Relaxed crystal structures

Sr5Al5Ge (P-6m2), relaxed in r2SCAN+rVV10:
{"group": "P-6m2", "cell": {"a": 5.739, "c": 10.69}, "sites": [["Sr", "1a", 0, 0, 0], ["Sr", "2h", "1/3", "2/3", 0.3201], ["Sr", "2i", "2/3", "1/3", 0.1912], ["Al", "2g", 0, 0, 0.3066], ["Al", "3k", 0.8277, 0.1723, 0.5], ["Ge", "1c", "1/3", "2/3", 0]]}

NaAlGe (P4/nmm), relaxed in r2SCAN+rVV10:
{"group": "P4/nmm", "origin": 2, "cell": {"a": 4.134, "c": 7.32}, "sites": [["Na", "2c", 0.25, 0.25, 0.6382], ["Al", "2a", 0.75, 0.25, 0], ["Ge", "2c", 0.25, 0.25, 0.2149]]}

NaAl3Ge (P4/nmm), relaxed in r2SCAN+rVV10:
{"group": "P4/nmm", "origin": 2, "cell": {"a": 4.005, "c": 11.672}, "sites": [["Na", "2c", 0.25, 0.25, 0.5884], ["Al", "2c", 0.25, 0.25, -0.0089], ["Al", "4f", 0.75, 0.25, 0.1758], ["Ge", "2c", 0.25, 0.25, 0.3198]]}

NaAl5Ge (P4/nmm), relaxed in r2SCAN+rVV10:
{"group": "P4/nmm", "origin": 2, "cell": {"a": 4.005, "c": 15.634}, "sites": [["Na", "2c", 0.25, 0.25, 0.5658], ["Al", "2a", 0.75, 0.25, 0], ["Al", "2c", 0.25, 0.25, 0.1244], ["Al", "2c", 0.25, 0.25, 0.8681], ["Al", "4f", 0.75, 0.25, 0.2577], ["Ge", "2c", 0.25, 0.25, 0.3656]]}

KAl3Ge (P4/nmm), relaxed in r2SCAN+rVV10:
{"group": "P4/nmm", "origin": 2, "cell": {"a": 4.069, "c": 12.795}, "sites": [["K", "2c", 0.25, 0.25, 0.5985], ["Al", "2c", 0.25, 0.25, -0.0085], ["Al", "4f", 0.75, 0.25, 0.1596], ["Ge", "2c", 0.25, 0.25, 0.2882]]}

NaAl7Ge (P4/nmm), relaxed in r2SCAN+rVV10:
{"group": "P4/nmm", "origin": 2, "cell": {"a": 4.024, "c": 19.414}, "sites": [["Na", "2c", 0.25, 0.25, 0.5532], ["Al", "2c", 0.25, 0.25, -0.0006], ["Al", "4f", 0.75, 0.25, 0.101], ["Al", "2c", 0.25, 0.25, 0.1996], ["Al", "2c", 0.25, 0.25, 0.7945], ["Al", "4f", 0.75, 0.25, 0.306], ["Ge", "2c", 0.25, 0.25, 0.3922]]}

Na3Al14Ge2 (I4/mmm), relaxed in r2SCAN+rVV10:
{"group": "I4/mmm", "cell": {"a": 4.022, "c": 43.438}, "sites": [["Na", "2b", 0, 0, 0.5], ["Na", "4e", 0, 0, 0.0508], ["Al", "4e", 0, 0, 0.2498], ["Al", "8g", 0, 0.5, 0.2953], ["Al", "4e", 0, 0, 0.3396], ["Al", "4e", 0, 0, 0.1582], ["Al", "8g", 0, 0.5, 0.3868], ["Ge", "4e", 0, 0, 0.4258]]}

Na3Al16Ge2 (Cmmm), relaxed in r2SCAN+rVV10:
{"group": "Cmmm", "cell": {"a": 4.017, "b": 47.597, "c": 4.008}, "sites": [["Na", "2a", 0, 0, 0], ["Na", "4j", 0, 0.4534, 0.5], ["Al", "4i", 0, 0.3964, 0], ["Al", "4j", 0, 0.1037, 0.5], ["Al", "4i", 0, 0.1469, 0], ["Al", "4j", 0, 0.3552, 0.5], ["Al", "4i", 0, 0.3124, 0], ["Al", "4j", 0, 0.1876, 0.5], ["Al", "4i", 0, 0.2293, 0], ["Al", "4j", 0, 0.2708, 0.5], ["Ge", "4i", 0, 0.0681, 0]]}

Na5Al32Ge4 (P-4m2), relaxed in r2SCAN+rVV10:
{"group": "P-4m2", "cell": {"a": 4.013, "c": 45.276}, "sites": [["Na", "1a", 0, 0, 0], ["Na", "2f", 0.5, 0.5, 0.0488], ["Na", "2g", 0, 0.5, 0.5229], ["Al", "2g", 0, 0.5, 0.1088], ["Al", "2g", 0, 0.5, 0.8912], ["Al", "2e", 0, 0, 0.1543], ["Al", "2f", 0.5, 0.5, 0.1521], ["Al", "2g", 0, 0.5, 0.197], ["Al", "2g", 0, 0.5, 0.803], ["Al", "2e", 0, 0, 0.2407], ["Al", "2f", 0.5, 0.5, 0.2405], ["Al", "2g", 0, 0.5, 0.2842], ["Al", "2g", 0, 0.5, 0.7155], ["Al", "2e", 0, 0, 0.3279], ["Al", "2f", 0.5, 0.5, 0.328], ["Al", "2g", 0, 0.5, 0.3706], ["Al", "2g", 0, 0.5, 0.6269], ["Al", "2e", 0, 0, 0.4164], ["Al", "2f", 0.5, 0.5, 0.4165], ["Ge", "2e", 0, 0, 0.0714], ["Ge", "2g", 0, 0.5, 0.4535]]}

Na5Al32Ge4 (P4mm), relaxed in r2SCAN+rVV10:
{"group": "P4mm", "cell": {"a": 4.034, "c": 44.859}, "sites": [["Na", "1a", 0, 0, 0], ["Na", "1b", 0.5, 0.5, 0.0486], ["Na", "1b", 0.5, 0.5, 0.7842], ["Na", "1a", 0, 0, 0.8301], ["Na", "1b", 0.5, 0.5, 0.9505], ["Al", "2c", 0.5, 0, 0.1088], ["Al", "1a", 0, 0, 0.1544], ["Al", "1b", 0.5, 0.5, 0.1521], ["Al", "2c", 0.5, 0, 0.1972], ["Al", "1a", 0, 0, 0.2411], ["Al", "1b", 0.5, 0.5, 0.2408], ["Al", "2c", 0.5, 0, 0.2848], ["Al", "1a", 0, 0, 0.3286], ["Al", "1b", 0.5, 0.5, 0.3285], ["Al", "2c", 0.5, 0, 0.3723], ["Al", "1a", 0, 0, 0.4161], ["Al", "1b", 0.5, 0.5, 0.4162], ["Al", "2c", 0.5, 0, 0.46], ["Al", "1a", 0, 0, 0.5037], ["Al", "1b", 0.5, 0.5, 0.5038], ["Al", "2c", 0.5, 0, 0.5475], ["Al", "1a", 0, 0, 0.5911], ["Al", "1b", 0.5, 0.5, 0.5915], ["Al", "2c", 0.5, 0, 0.635], ["Al", "1a", 0, 0, 0.6778], ["Al", "1b", 0.5, 0.5, 0.6804], ["Al", "2c", 0.5, 0, 0.7236], ["Al", "2c", 0.5, 0, 0.8905], ["Ge", "1a", 0, 0, 0.0712], ["Ge", "1a", 0, 0, 0.7609], ["Ge", "1b", 0.5, 0.5, 0.8548], ["Ge", "1a", 0, 0, 0.9265]]}
